Relaxed structures: Pnma NiSi(011) on Pnma NiGe(011)

1 cell of NiSi(011) on 1 of NiGe(011), with [100] along [100]; the film is strained by +4.0% and +3.5% in the plane and −2.8% along its normal. The learned potential PET-MAD placed the film on the substrate, for up to three pairs of terminations. DFT then relaxed up to 6 Å on each side of the interface, with the rest of the substrate held and the rest of the film rigid, and the same atoms of each slab alone.

The slab of Pnma NiGe(011) alone (16 Ge and 16 Ni atoms), relaxed in r2SCAN+rVV10:
32
Lattice="5.3152 0 0 0 6.7163 0 0 0 24" pbc="T T F"
Ge 0.947 3.306 6.725
Ge 1.712 6.663 6.724
Ni 2.632 1.951 7.572
Ni 0.027 5.309 7.571
Ni 0.077 1.305 7.788
Ni 2.583 4.663 7.788
Ge 4.309 3.294 8.495
Ge 3.667 6.652 8.493
Ge 1.609 1.514 9.601
Ge 1.048 4.875 9.6
Ni 5.257 0.111 10.365
Ni 2.716 3.469 10.364
Ni 0.016 2.932 10.692
Ni 2.644 6.29 10.694
Ge 3.684 1.528 11.52
Ge 4.29 4.886 11.521
Ge 1.642 3.188 12.496
Ge 1.016 6.546 12.496
Ni 5.304 1.79 13.343
Ni 2.67 5.148 13.343
Ni 2.61 1.238 13.625
Ni 0.049 4.596 13.625
Ge 3.706 3.196 14.43
Ge 4.268 6.554 14.43
Ge 1.01 1.425 15.551
Ge 1.648 4.783 15.551
Ni 2.74 0.057 16.238
Ni 5.233 3.416 16.238
Ni 2.699 2.759 16.453
Ni 5.274 6.117 16.454
Ge 4.37 1.401 17.37
Ge 3.604 4.759 17.371

The strained slab of Pnma NiSi(011) alone (20 Ni and 20 Si atoms), relaxed in r2SCAN+rVV10:
40
Lattice="5.3152 0 0 0 6.7163 0 0 0 25.6" pbc="T T F"
Si 1.698 0.028 6.619
Si 0.959 3.386 6.62
Ni 2.626 2.027 7.362
Ni 0.032 5.385 7.362
Ni 0.075 1.374 7.619
Ni 2.583 4.733 7.619
Si 3.644 0.005 8.099
Si 4.329 3.364 8.1
Si 1.68 1.349 9.266
Si 0.977 4.707 9.266
Ni 2.705 3.355 9.914
Ni 5.267 6.714 9.914
Ni 0.011 2.748 10.192
Ni 2.646 6.106 10.192
Si 3.627 1.381 10.932
Si 4.346 4.74 10.931
Si 1.689 2.895 11.909
Si 0.968 6.254 11.908
Ni 5.287 1.545 12.619
Ni 2.684 4.902 12.617
Ni 2.632 0.987 12.984
Ni 0.027 4.348 12.983
Si 3.624 2.997 13.693
Si 4.351 6.354 13.693
Si 0.975 1.16 14.657
Si 1.681 4.517 14.657
Ni 5.308 3.145 15.393
Ni 2.664 6.502 15.392
Ni 2.609 2.552 15.697
Ni 0.049 5.913 15.697
Si 4.339 1.185 16.309
Si 3.634 4.542 16.309
Si 1.002 2.544 17.469
Si 1.656 5.898 17.466
Ni 2.737 1.163 17.985
Ni 5.235 4.521 17.983
Ni 5.291 0.526 18.243
Ni 2.685 3.884 18.247
Si 4.365 2.522 18.889
Si 3.612 5.881 18.885
